Relaxed surfaces of Ni5Zn4Si2 (Immm)

Miller indices refer to the conventional cell with roughly a = 4.0 Å, b = 3.9 Å, c = 16.7 Å. A slab's termination, or an adsorbate's site, needn't be the most stable one. Unless it was free, the lattice is the bulk crystal's, which may come from another functional.

A (116) slab (25 Ni, 10 Si and 20 Zn atoms), relaxed in RPBE:
55
Lattice="5.6729 0 0 -0.3172 12.2264 0 0 0 22.419" pbc="T T F"
Zn 0.815 11.982 6.841
Zn 3.971 3.793 6.977
Zn 3.783 7.923 6.971
Zn 1.085 3.751 7.058
Ni 2.185 9.905 7.091
Si 3.561 11.985 7.139
Si 1.11 7.814 7.226
Ni 5.283 1.62 7.281
Ni 2.619 1.724 7.331
Ni 2.497 5.844 7.348
Ni 5.311 5.975 7.348
Zn 3.793 9.817 8.853
Si 0.924 9.823 9.006
Ni 5.205 11.817 9.025
Ni 5.208 7.87 9.122
Ni 2.243 11.778 9.096
Ni 5.382 3.836 9.24
Si 3.926 5.836 9.229
Zn 1.16 1.731 9.305
Zn 1.041 5.931 9.326
Zn 3.991 1.744 9.391
Ni 2.529 3.898 9.362
Ni 5.219 9.825 10.913
Ni 2.429 9.863 10.957
Zn 1.001 7.823 11.091
Si 3.884 7.89 11.131
Ni 2.519 5.914 11.21
Zn 3.811 12.003 11.164
Si 1.155 3.938 11.288
Zn 4.038 4.005 11.328
Zn 0.91 12.052 11.255
Ni 2.61 1.965 11.462
Ni 5.492 2.004 11.506
Zn 1.047 10.084 13.028
Zn 3.998 5.898 13.093
Ni 2.51 7.93 13.057
Zn 3.878 10.097 13.114
Si 1.112 5.993 13.19
Ni 5.329 7.993 13.179
Ni 2.795 0.05 13.324
Ni 5.503 3.958 13.297
Ni 5.507 0.011 13.394
Si 4.114 2.005 13.413
Zn 1.246 2.011 13.566
Ni 5.4 5.853 15.071
Ni 2.541 5.985 15.071
Ni 2.42 10.105 15.088
Ni -0.244 10.208 15.138
Si 3.929 4.014 15.193
Ni 2.854 1.923 15.328
Si 1.16 12.07 15.28
Zn 1.256 3.905 15.448
Zn 1.068 8.035 15.442
Zn 3.954 8.077 15.361
Zn 3.906 12.073 15.578

A (116) slab with CO2H added as an adsorbate (1 C, 1 H, 50 Ni, 2 O, 20 Si and 40 Zn atoms), relaxed in RPBE with the first 66 atoms held:
114
Lattice="11.3458 0 0 -0.3172 12.2264 0 0 0 22.419" pbc="T T F"
Zn 0.815 11.982 5.591
Zn 6.488 11.982 5.591
Zn 3.971 3.793 5.727
Zn 9.644 3.793 5.727
Zn 3.783 7.923 5.721
Zn 9.456 7.923 5.721
Zn 1.085 3.751 5.808
Zn 6.758 3.751 5.808
Ni 2.185 9.905 5.841
Ni 7.858 9.905 5.841
Si 3.561 11.985 5.889
Si 9.234 11.985 5.889
Ni 5.283 1.62 6.031
Ni 10.956 1.62 6.031
Si 1.11 7.814 5.976
Si 6.783 7.814 5.976
Ni 2.619 1.724 6.081
Ni 8.292 1.724 6.081
Ni 2.497 5.844 6.098
Ni 8.17 5.844 6.098
Ni 5.311 5.975 6.098
Ni 10.984 5.975 6.098
Zn 3.793 9.817 7.603
Zn 9.466 9.817 7.603
Si 0.924 9.823 7.756
Si 6.597 9.823 7.756
Ni 2.243 11.778 7.846
Ni 5.205 11.817 7.775
Ni 7.916 11.778 7.846
Ni 10.878 11.817 7.775
Ni 5.208 7.87 7.872
Ni 10.881 7.87 7.872
Ni 5.382 3.836 7.99
Ni 11.055 3.836 7.99
Si 3.926 5.836 7.979
Si 9.599 5.836 7.979
Zn 1.16 1.731 8.055
Zn 3.991 1.744 8.141
Zn 6.833 1.731 8.055
Zn 9.664 1.744 8.141
Ni 2.529 3.898 8.112
Ni 8.201 3.898 8.112
Zn 1.041 5.931 8.076
Zn 6.714 5.931 8.076
Ni 5.219 9.825 9.663
Ni 10.892 9.825 9.663
Ni 2.429 9.863 9.707
Ni 8.102 9.863 9.707
Zn 1.001 7.823 9.841
Zn 6.673 7.823 9.841
Si 3.884 7.89 9.881
Si 9.557 7.89 9.881
Zn 3.811 12.003 9.914
Zn 9.484 12.003 9.914
Si 1.155 3.938 10.038
Si 6.828 3.938 10.038
Ni 2.519 5.914 9.96
Ni 8.192 5.914 9.96
Zn 0.91 12.052 10.005
Zn 6.583 12.052 10.005
Zn 4.038 4.005 10.078
Zn 9.711 4.005 10.078
Ni 2.61 1.965 10.212
Ni 8.283 1.965 10.212
Ni 5.492 2.004 10.256
Ni 11.165 2.004 10.256
Zn 4.026 5.92 11.822
Zn 9.66 5.889 11.85
Ni 2.513 7.942 11.818
Ni 8.18 7.939 11.809
Zn 1.027 10.069 11.758
Zn 6.711 10.098 11.767
Zn 9.527 10.119 11.819
Si 1.095 6.004 11.935
Si 6.791 6.012 11.912
Ni 5.331 8.019 11.923
Ni 10.976 7.99 11.93
Zn 3.87 10.122 11.855
Ni 11.179 3.95 12.049
Ni 5.544 3.987 12.024
Ni 5.508 0.021 12.135
Ni 8.457 0.062 12.061
Si 4.103 2.016 12.136
Ni 11.202 0.039 12.22
Ni 2.729 0.058 12.228
Si 9.799 2.004 12.174
Zn 6.919 2.016 12.315
Zn 1.295 2.03 12.365
Ni 11.055 5.834 13.826
Ni 5.452 5.899 13.809
Ni 2.563 6.048 13.796
Ni 8.177 5.951 13.821
Ni 2.405 10.04 13.817
Ni 10.972 10.046 13.837
Ni 8.083 10.054 13.813
Si 9.59 4.002 13.937
Si 3.981 4.132 13.88
Ni 5.424 10.207 13.88
Si 6.838 12.049 14.024
Ni 8.52 1.909 14.079
Zn 1.313 3.969 14.141
Zn 9.574 7.987 14.132
Zn 3.983 8.085 14.127
Si 0.999 11.818 14.069
Ni 3.014 2.091 14.176
Zn 6.905 3.882 14.217
Zn 1.039 7.997 14.216
Zn 6.736 8.034 14.222
Zn 9.516 11.991 14.305
Zn 3.897 12.072 14.293
O 1.306 0.449 15.662
C 2.179 1.427 15.734
O 2.27 1.872 17.002
H 2.917 2.602 16.996

A (116) slab with CO2H added as an adsorbate (1 C, 1 H, 50 Ni, 2 O, 20 Si and 40 Zn atoms), relaxed in RPBE with the first 66 atoms held:
114
Lattice="11.3458 0 0 -0.3172 12.2264 0 0 0 22.419" pbc="T T F"
Zn 0.815 11.982 5.591
Zn 6.488 11.982 5.591
Zn 3.971 3.793 5.727
Zn 9.644 3.793 5.727
Zn 3.783 7.923 5.721
Zn 9.456 7.923 5.721
Zn 1.085 3.751 5.808
Zn 6.758 3.751 5.808
Ni 2.185 9.905 5.841
Ni 7.858 9.905 5.841
Si 3.561 11.985 5.889
Si 9.234 11.985 5.889
Ni 5.283 1.62 6.031
Ni 10.956 1.62 6.031
Si 1.11 7.814 5.976
Si 6.783 7.814 5.976
Ni 2.619 1.724 6.081
Ni 8.292 1.724 6.081
Ni 2.497 5.844 6.098
Ni 8.17 5.844 6.098
Ni 5.311 5.975 6.098
Ni 10.984 5.975 6.098
Zn 3.793 9.817 7.603
Zn 9.466 9.817 7.603
Si 0.924 9.823 7.756
Si 6.597 9.823 7.756
Ni 2.243 11.778 7.846
Ni 5.205 11.817 7.775
Ni 7.916 11.778 7.846
Ni 10.878 11.817 7.775
Ni 5.208 7.87 7.872
Ni 10.881 7.87 7.872
Ni 5.382 3.836 7.99
Ni 11.055 3.836 7.99
Si 3.926 5.836 7.979
Si 9.599 5.836 7.979
Zn 1.16 1.731 8.055
Zn 3.991 1.744 8.141
Zn 6.833 1.731 8.055
Zn 9.664 1.744 8.141
Ni 2.529 3.898 8.112
Ni 8.201 3.898 8.112
Zn 1.041 5.931 8.076
Zn 6.714 5.931 8.076
Ni 5.219 9.825 9.663
Ni 10.892 9.825 9.663
Ni 2.429 9.863 9.707
Ni 8.102 9.863 9.707
Zn 1.001 7.823 9.841
Zn 6.673 7.823 9.841
Si 3.884 7.89 9.881
Si 9.557 7.89 9.881
Zn 3.811 12.003 9.914
Zn 9.484 12.003 9.914
Si 1.155 3.938 10.038
Si 6.828 3.938 10.038
Ni 2.519 5.914 9.96
Ni 8.192 5.914 9.96
Zn 0.91 12.052 10.005
Zn 6.583 12.052 10.005
Zn 4.038 4.005 10.078
Zn 9.711 4.005 10.078
Ni 2.61 1.965 10.212
Ni 8.283 1.965 10.212
Ni 5.492 2.004 10.256
Ni 11.165 2.004 10.256
Zn 4.017 5.92 11.827
Zn 9.677 5.907 11.831
Ni 2.507 7.94 11.815
Ni 8.189 7.938 11.809
Zn 1.045 10.104 11.768
Zn 6.732 10.096 11.759
Si 1.098 6.004 11.931
Si 6.791 5.999 11.941
Ni 5.337 8.006 11.932
Ni 11.003 8.008 11.931
Zn 3.882 10.106 11.858
Zn 9.558 10.109 11.856
Ni 5.507 3.96 12.049
Ni 11.172 3.962 12.036
Ni 11.18 0.03 12.143
Ni 8.472 0.056 12.062
Ni 5.489 0.027 12.205
Ni 2.832 0.08 12.158
Si 4.093 2.032 12.18
Si 9.793 2.013 12.164
Zn 1.274 2.026 12.326
Zn 6.919 2.01 12.322
Ni 5.408 5.858 13.821
Ni 11.053 5.879 13.818
Ni 2.534 6.001 13.802
Ni 8.233 5.988 13.818
Ni 2.41 10.121 13.819
Ni 8.105 10.088 13.827
Si 9.613 4.016 13.948
Si 3.899 4.054 13.86
Ni -0.255 10.193 13.882
Ni 5.468 10.159 13.852
Si 6.859 12.048 14.012
Si 1.116 12.065 14.011
Ni 8.538 1.925 14.077
Zn 3.951 8.082 14.109
Zn 9.632 8.074 14.123
Ni 2.819 1.976 14.225
Zn 1.211 3.942 14.166
Zn 6.946 3.919 14.191
Zn 1.073 8.043 14.196
Zn 6.758 8.015 14.197
Zn 9.58 12.065 14.328
Zn 3.987 11.983 14.461
C 3.34 1.631 16.04
O 4.168 0.707 16.278
H 2.334 3.016 16.848
O 2.944 2.315 17.142

A (116) slab with CO2H added as an adsorbate (1 C, 1 H, 50 Ni, 2 O, 20 Si and 40 Zn atoms), relaxed in RPBE with the first 66 atoms held:
114
Lattice="11.3458 0 0 -0.3172 12.2264 0 0 0 22.419" pbc="T T F"
Zn 0.815 11.982 5.591
Zn 6.488 11.982 5.591
Zn 3.971 3.793 5.727
Zn 9.644 3.793 5.727
Zn 3.783 7.923 5.721
Zn 9.456 7.923 5.721
Zn 1.085 3.751 5.808
Zn 6.758 3.751 5.808
Ni 2.185 9.905 5.841
Ni 7.858 9.905 5.841
Si 3.561 11.985 5.889
Si 9.234 11.985 5.889
Ni 5.283 1.62 6.031
Ni 10.956 1.62 6.031
Si 1.11 7.814 5.976
Si 6.783 7.814 5.976
Ni 2.619 1.724 6.081
Ni 8.292 1.724 6.081
Ni 2.497 5.844 6.098
Ni 8.17 5.844 6.098
Ni 5.311 5.975 6.098
Ni 10.984 5.975 6.098
Zn 3.793 9.817 7.603
Zn 9.466 9.817 7.603
Si 0.924 9.823 7.756
Si 6.597 9.823 7.756
Ni 2.243 11.778 7.846
Ni 5.205 11.817 7.775
Ni 7.916 11.778 7.846
Ni 10.878 11.817 7.775
Ni 5.208 7.87 7.872
Ni 10.881 7.87 7.872
Ni 5.382 3.836 7.99
Ni 11.055 3.836 7.99
Si 3.926 5.836 7.979
Si 9.599 5.836 7.979
Zn 1.16 1.731 8.055
Zn 3.991 1.744 8.141
Zn 6.833 1.731 8.055
Zn 9.664 1.744 8.141
Ni 2.529 3.898 8.112
Ni 8.201 3.898 8.112
Zn 1.041 5.931 8.076
Zn 6.714 5.931 8.076
Ni 5.219 9.825 9.663
Ni 10.892 9.825 9.663
Ni 2.429 9.863 9.707
Ni 8.102 9.863 9.707
Zn 1.001 7.823 9.841
Zn 6.673 7.823 9.841
Si 3.884 7.89 9.881
Si 9.557 7.89 9.881
Zn 3.811 12.003 9.914
Zn 9.484 12.003 9.914
Si 1.155 3.938 10.038
Si 6.828 3.938 10.038
Ni 2.519 5.914 9.96
Ni 8.192 5.914 9.96
Zn 0.91 12.052 10.005
Zn 6.583 12.052 10.005
Zn 4.038 4.005 10.078
Zn 9.711 4.005 10.078
Ni 2.61 1.965 10.212
Ni 8.283 1.965 10.212
Ni 5.492 2.004 10.256
Ni 11.165 2.004 10.256
Zn 4.025 5.928 11.819
Zn 9.671 5.895 11.834
Ni 2.507 7.942 11.814
Ni 8.187 7.934 11.81
Zn 1.032 10.098 11.764
Zn 6.734 10.1 11.761
Zn 9.547 10.105 11.842
Si 1.096 6.003 11.925
Si 6.79 5.994 11.923
Ni 5.342 8.011 11.929
Ni 10.993 7.997 11.93
Zn 3.884 10.108 11.854
Ni 5.506 3.963 12.041
Ni 11.18 3.953 12.043
Ni 11.158 0.034 12.129
Ni 8.47 0.059 12.061
Ni 5.485 0.033 12.229
Ni 2.841 0.066 12.164
Si 4.084 2.038 12.18
Si 9.787 2.021 12.164
Zn 6.919 2.014 12.316
Zn 1.283 2.009 12.357
Si 3.914 4.106 13.836
Ni 5.436 5.877 13.812
Ni 11.047 5.869 13.816
Ni 2.54 6.031 13.79
Ni 8.213 5.972 13.814
Ni 2.405 10.071 13.805
Ni 8.115 10.09 13.83
Ni 5.461 10.17 13.846
Si 9.606 4.009 13.943
Ni 11.039 10.137 13.872
Si 1.075 11.968 13.937
Si 6.861 12.049 14.013
Ni 8.531 1.92 14.078
Zn 9.608 8.041 14.13
Zn 3.97 8.079 14.112
Ni 2.893 1.998 14.196
Zn 6.931 3.905 14.199
Zn 1.25 3.973 14.155
Zn 1.05 8.025 14.212
Zn 6.764 8.029 14.201
Zn 9.585 12.064 14.331
Zn 3.931 12.001 14.471
O 2.885 1.986 16.201
O 4.309 0.225 16.447
C 3.569 1.164 16.881
H 3.517 1.277 17.982

A (116) slab with CO2H added as an adsorbate (1 C, 1 H, 50 Ni, 2 O, 20 Si and 40 Zn atoms), relaxed in RPBE with the first 66 atoms held:
114
Lattice="11.3458 0 0 -0.3172 12.2264 0 0 0 22.419" pbc="T T F"
Zn 0.815 11.982 5.591
Zn 6.488 11.982 5.591
Zn 3.971 3.793 5.727
Zn 9.644 3.793 5.727
Zn 3.783 7.923 5.721
Zn 9.456 7.923 5.721
Zn 1.085 3.751 5.808
Zn 6.758 3.751 5.808
Ni 2.185 9.905 5.841
Ni 7.858 9.905 5.841
Si 3.561 11.985 5.889
Si 9.234 11.985 5.889
Ni 5.283 1.62 6.031
Ni 10.956 1.62 6.031
Si 1.11 7.814 5.976
Si 6.783 7.814 5.976
Ni 2.619 1.724 6.081
Ni 8.292 1.724 6.081
Ni 2.497 5.844 6.098
Ni 8.17 5.844 6.098
Ni 5.311 5.975 6.098
Ni 10.984 5.975 6.098
Zn 3.793 9.817 7.603
Zn 9.466 9.817 7.603
Si 0.924 9.823 7.756
Si 6.597 9.823 7.756
Ni 2.243 11.778 7.846
Ni 5.205 11.817 7.775
Ni 7.916 11.778 7.846
Ni 10.878 11.817 7.775
Ni 5.208 7.87 7.872
Ni 10.881 7.87 7.872
Ni 5.382 3.836 7.99
Ni 11.055 3.836 7.99
Si 3.926 5.836 7.979
Si 9.599 5.836 7.979
Zn 1.16 1.731 8.055
Zn 3.991 1.744 8.141
Zn 6.833 1.731 8.055
Zn 9.664 1.744 8.141
Ni 2.529 3.898 8.112
Ni 8.201 3.898 8.112
Zn 1.041 5.931 8.076
Zn 6.714 5.931 8.076
Ni 5.219 9.825 9.663
Ni 10.892 9.825 9.663
Ni 2.429 9.863 9.707
Ni 8.102 9.863 9.707
Zn 1.001 7.823 9.841
Zn 6.673 7.823 9.841
Si 3.884 7.89 9.881
Si 9.557 7.89 9.881
Zn 3.811 12.003 9.914
Zn 9.484 12.003 9.914
Si 1.155 3.938 10.038
Si 6.828 3.938 10.038
Ni 2.519 5.914 9.96
Ni 8.192 5.914 9.96
Zn 0.91 12.052 10.005
Zn 6.583 12.052 10.005
Zn 4.038 4.005 10.078
Zn 9.711 4.005 10.078
Ni 2.61 1.965 10.212
Ni 8.283 1.965 10.212
Ni 5.492 2.004 10.256
Ni 11.165 2.004 10.256
Zn 1.031 10.073 11.75
Zn 4.035 5.926 11.812
Zn 9.664 5.887 11.841
Ni 2.515 7.944 11.822
Ni 8.181 7.933 11.812
Zn 6.719 10.096 11.757
Zn 9.533 10.12 11.817
Si 1.093 6.007 11.935
Si 6.795 5.993 11.911
Ni 5.342 8.015 11.932
Ni 10.977 7.989 11.925
Zn 3.875 10.117 11.862
Ni 11.181 3.95 12.044
Ni 5.52 3.969 12.034
Ni 5.52 0.021 12.133
Ni 8.457 0.06 12.057
Si 4.094 2.008 12.138
Ni 11.213 0.039 12.241
Ni 2.74 0.062 12.224
Si 9.8 2.001 12.171
Zn 6.92 2.018 12.315
Zn 1.296 2.031 12.384
Ni 11.037 5.838 13.825
Ni 5.456 5.896 13.807
Ni 8.19 5.943 13.817
Ni 2.578 6.06 13.787
Ni 2.379 10.016 13.821
Ni 8.09 10.042 13.807
Ni 11.001 10.061 13.819
Si 9.591 3.991 13.933
Si 3.972 4.136 13.871
Ni 5.469 10.163 13.876
Si 6.838 12.04 14.024
Ni 8.52 1.903 14.077
Zn 1.325 4.004 14.095
Zn 9.585 7.993 14.128
Zn 3.992 8.086 14.137
Si 1.044 11.858 14.101
Ni 3.042 2.048 14.155
Zn 6.906 3.881 14.22
Zn 1.027 7.983 14.224
Zn 6.76 8.01 14.232
Zn 3.904 11.955 14.245
Zn 9.505 11.986 14.289
O 1.089 0.188 15.83
O 2.645 1.826 16.126
C 1.766 1.042 16.542
H 1.507 1.041 17.615

A (101) slab (15 Ni, 6 Si and 12 Zn atoms), relaxed in RPBE:
33
Lattice="3.9359 0 0 1.9679 9.0194 0 0 0 25.3279" pbc="T T F"
Zn 1.968 6.952 6.882
Zn 1.968 4.189 7.631
Ni 3.936 5.743 7.676
Ni 3.936 2.685 8.201
Si 1.968 1.425 8.343
Ni 3.936 0.062 8.49
Si 3.936 7.725 8.927
Ni 1.968 6.408 9.35
Zn 3.936 4.68 9.833
Ni 1.968 3.173 10.155
Zn 3.936 1.714 10.388
Zn 1.968 8.277 10.878
Ni 3.936 6.802 11.26
Zn 1.968 5.232 11.701
Ni 3.936 3.543 12.129
Si 1.968 2.266 12.419
Ni 3.936 0.925 12.664
Si 3.936 8.604 12.909
Ni 1.968 7.327 13.199
Zn 3.936 5.638 13.627
Ni 1.968 4.068 14.068
Zn 3.936 2.593 14.45
Zn 3.936 0.136 14.94
Ni 3.936 7.697 15.173
Zn 1.968 6.19 15.495
Ni 3.936 4.462 15.978
Si 1.968 3.145 16.401
Ni 3.936 1.789 16.837
Si 1.968 0.426 16.985
Ni 1.968 8.185 17.127
Ni 1.968 5.127 17.652
Zn 3.936 6.681 17.697
Zn 3.936 3.918 18.446

A (101) slab with CO2H added as an adsorbate (1 C, 1 H, 30 Ni, 2 O, 12 Si and 24 Zn atoms), relaxed in RPBE with the first 34 atoms held:
70
Lattice="7.8717 0 0 1.9679 9.0194 0 0 0 25.3279" pbc="T T F"
Zn 1.968 6.952 5.632
Zn 5.904 6.952 5.632
Zn 1.968 4.189 6.381
Zn 5.904 4.189 6.381
Ni 3.936 5.743 6.426
Ni 7.872 5.743 6.426
Ni 3.936 2.685 6.951
Ni 7.872 2.685 6.951
Si 1.968 1.425 7.093
Si 5.904 1.425 7.093
Ni 3.936 0.062 7.24
Ni 7.872 0.062 7.24
Si 3.936 7.725 7.677
Si 7.872 7.725 7.677
Ni 1.968 6.408 8.1
Ni 5.904 6.408 8.1
Zn 3.936 4.68 8.583
Zn 7.872 4.68 8.583
Ni 1.968 3.173 8.905
Ni 5.904 3.173 8.905
Zn 3.936 1.714 9.138
Zn 7.872 1.714 9.138
Zn 1.968 8.277 9.628
Zn 5.904 8.277 9.628
Ni 3.936 6.802 10.01
Ni 7.872 6.802 10.01
Zn 1.968 5.232 10.451
Zn 5.904 5.232 10.451
Ni 3.936 3.543 10.879
Ni 7.872 3.543 10.879
Si 1.968 2.266 11.169
Si 5.904 2.266 11.169
Ni 3.936 0.925 11.414
Ni 7.872 0.925 11.414
Si 3.929 8.616 11.647
Si 7.873 8.609 11.657
Ni 5.895 7.328 11.93
Ni 1.967 7.31 11.977
Zn 3.92 5.627 12.398
Zn 7.875 5.635 12.374
Ni 1.968 4.074 12.818
Ni 5.898 4.07 12.852
Zn 3.925 2.598 13.199
Zn 7.881 2.598 13.196
Zn 3.935 0.127 13.68
Zn 7.838 0.152 13.68
Ni 3.897 7.715 13.906
Ni 7.877 7.681 13.916
Zn 5.878 6.214 14.192
Zn 1.965 6.149 14.354
Ni 7.892 4.477 14.713
Ni 3.891 4.417 14.819
Si 1.948 3.145 15.172
Si 5.895 3.137 15.158
Ni 3.923 1.77 15.569
Ni 7.853 1.798 15.586
Si 1.951 0.45 15.714
Si 5.878 0.425 15.729
Ni 1.954 8.227 15.864
Ni 5.863 8.177 15.869
Ni 5.903 5.173 16.32
Zn 3.893 6.638 16.367
Zn 7.856 6.694 16.399
Ni 1.893 5.073 16.644
Zn 7.737 3.836 17.144
Zn 4.146 3.746 17.217
C 2.212 4.817 18.526
O 3.143 4.055 18.963
O 1.493 5.453 19.488
H 1.884 5.204 20.356

A (101) slab with CO2H added as an adsorbate (1 C, 1 H, 30 Ni, 2 O, 12 Si and 24 Zn atoms), relaxed in RPBE with the first 34 atoms held:
70
Lattice="7.8717 0 0 1.9679 9.0194 0 0 0 25.3279" pbc="T T F"
Zn 1.968 6.952 5.632
Zn 5.904 6.952 5.632
Zn 1.968 4.189 6.381
Zn 5.904 4.189 6.381
Ni 3.936 5.743 6.426
Ni 7.872 5.743 6.426
Ni 3.936 2.685 6.951
Ni 7.872 2.685 6.951
Si 1.968 1.425 7.093
Si 5.904 1.425 7.093
Ni 3.936 0.062 7.24
Ni 7.872 0.062 7.24
Si 3.936 7.725 7.677
Si 7.872 7.725 7.677
Ni 1.968 6.408 8.1
Ni 5.904 6.408 8.1
Zn 3.936 4.68 8.583
Zn 7.872 4.68 8.583
Ni 1.968 3.173 8.905
Ni 5.904 3.173 8.905
Zn 3.936 1.714 9.138
Zn 7.872 1.714 9.138
Zn 1.968 8.277 9.628
Zn 5.904 8.277 9.628
Ni 3.936 6.802 10.01
Ni 7.872 6.802 10.01
Zn 1.968 5.232 10.451
Zn 5.904 5.232 10.451
Ni 3.936 3.543 10.879
Ni 7.872 3.543 10.879
Si 1.968 2.266 11.169
Si 5.904 2.266 11.169
Ni 3.936 0.925 11.414
Ni 7.872 0.925 11.414
Si 3.938 8.618 11.647
Si 7.868 8.619 11.646
Ni 1.966 7.328 11.917
Ni 5.902 7.317 11.946
Zn 3.945 5.611 12.398
Zn 7.858 5.614 12.398
Ni 1.964 4.051 12.826
Ni 5.905 4.054 12.855
Zn 3.934 2.604 13.209
Zn 7.873 2.593 13.211
Zn 3.925 0.143 13.677
Zn 7.874 0.123 13.681
Ni 3.945 7.693 13.893
Ni 7.856 7.708 13.888
Zn 1.961 6.202 14.148
Zn 5.906 6.168 14.269
Ni 3.946 4.402 14.85
Ni 7.856 4.391 14.853
Si 1.965 3.14 15.153
Si 5.902 3.077 15.206
Ni 7.882 1.742 15.58
Ni 3.923 1.765 15.581
Si 1.96 0.394 15.726
Si 5.911 0.401 15.723
Ni 1.965 8.13 15.854
Ni 5.906 8.193 15.852
Ni 1.968 5.266 16.284
Ni 5.904 5.045 16.425
Zn 3.988 6.677 16.42
Zn 7.82 6.673 16.419
Zn 3.802 3.939 17.304
Zn 8.008 3.935 17.304
O 0.816 3.233 19.055
O 3.122 3.24 19.057
C 1.969 3.03 19.548
H 1.969 2.602 20.572
